Relaxed structures: Fm-3m NaCl(110) on Pm-3m Rb3AuO(110)

2 cells of NaCl(110) on 1 of Rb3AuO(110), with [001] along [001]; the film is strained by −1.6% and −1.6% in the plane and +1.4% along its normal. The learned potential PET-MAD placed the film on the substrate, for up to three pairs of terminations. DFT then relaxed up to 6 Å on each side of the interface, with the rest of the substrate held and the rest of the film rigid, and the same atoms of each slab alone.

The interface (6 Au, 20 Cl, 20 Na, 6 O and 18 Rb atoms), relaxed in r2SCAN+rVV10:
70
Lattice="5.4624 0 0 0 7.7249 0 0 0 56" pbc="T T F"
Rb 2.733 2.153 7.149
O 2.725 0.12 8.612
Rb 0.003 7.263 8.561
Au 5.462 3.554 8.91
Rb 2.731 5.566 10.326
Rb 2.735 1.661 10.829
Au 0 0 12.487
Rb 0 3.862 12.487
O 2.731 3.862 12.487
Rb 2.731 1.931 14.418
Rb 2.731 5.794 14.418
Rb 0 0 16.349
O 2.731 0 16.349
Au 0 3.862 16.349
Rb 2.731 1.931 18.28
Rb 2.731 5.794 18.28
Au 0 0 20.212
Rb 0 3.862 20.212
O 2.731 3.862 20.212
Rb 2.731 1.931 22.143
Rb 2.731 5.794 22.143
Rb 0 0 24.074
O 2.731 0 24.074
Au 0 3.862 24.074
Rb 2.717 5.596 25.811
Rb 2.713 1.791 26.174
Au 5.44 7.574 27.46
Rb 5.432 3.61 27.9
O 2.749 3.986 28.111
Rb 2.809 6.362 29.319
Na 2.332 3.48 30.177
Cl 0.944 1.201 30.869
Cl 0.261 5.02 30.894
Na 3.771 1.073 31.278
Cl 3.279 3.094 32.882
Na 0.54 3.168 32.941
Na 0.633 6.855 32.882
Cl 3.338 6.897 32.959
Cl 0.537 1.149 34.866
Na 3.264 1.136 34.919
Cl 0.582 5.009 34.942
Na 3.314 5.002 34.916
Na 0.556 3.074 36.906
Cl 3.288 3.074 36.906
Na 0.556 6.937 36.906
Cl 3.288 6.937 36.906
Cl 0.556 1.143 38.897
Na 3.288 1.143 38.897
Cl 0.556 5.005 38.897
Na 3.288 5.005 38.897
Na 0.556 3.074 40.888
Cl 3.288 3.074 40.888
Na 0.556 6.937 40.888
Cl 3.288 6.937 40.888
Cl 0.556 1.143 42.879
Na 3.288 1.143 42.879
Cl 0.556 5.005 42.879
Na 3.288 5.005 42.879
Na 0.555 3.075 44.838
Na 0.555 6.937 44.838
Cl 3.288 3.073 44.888
Cl 3.288 6.936 44.888
Cl 0.559 1.143 46.828
Cl 0.559 5.006 46.828
Na 3.292 1.146 46.927
Na 3.292 5.009 46.927
Na 0.557 3.072 48.675
Na 0.557 6.934 48.675
Cl 3.29 3.074 48.886
Cl 3.29 6.937 48.886

The strained slab of Fm-3m NaCl(110) alone (20 Cl and 20 Na atoms), relaxed in r2SCAN+rVV10:
40
Lattice="5.4624 0 0 0 7.7249 0 0 0 32" pbc="T T F"
Cl 0.522 1.142 7.006
Cl 0.518 5.005 7.006
Na 3.249 1.139 7.212
Na 3.241 5.004 7.21
Na 0.518 3.079 8.955
Na 0.52 6.939 8.957
Cl 3.251 3.074 9.062
Cl 3.251 6.936 9.065
Cl 0.522 1.145 11.007
Cl 0.52 5.007 11.011
Na 3.254 1.147 11.06
Na 3.256 5.004 11.054
Na 0.527 3.077 13.015
Cl 3.258 3.077 13.015
Na 0.527 6.94 13.015
Cl 3.258 6.94 13.015
Cl 0.527 1.146 15.006
Na 3.258 1.146 15.006
Cl 0.527 5.009 15.006
Na 3.258 5.009 15.006
Na 0.527 3.077 16.997
Cl 3.258 3.077 16.997
Na 0.527 6.94 16.997
Cl 3.258 6.94 16.997
Cl 0.527 1.146 18.988
Na 3.258 1.146 18.988
Cl 0.527 5.009 18.988
Na 3.258 5.009 18.988
Na 0.525 3.078 20.946
Na 0.525 6.94 20.946
Cl 3.258 3.076 20.996
Cl 3.258 6.939 20.996
Cl 0.529 1.146 22.937
Cl 0.529 5.009 22.937
Na 3.262 1.149 23.035
Na 3.262 5.011 23.035
Na 0.528 3.075 24.784
Na 0.528 6.937 24.784
Cl 3.261 3.077 24.994
Cl 3.261 6.94 24.994
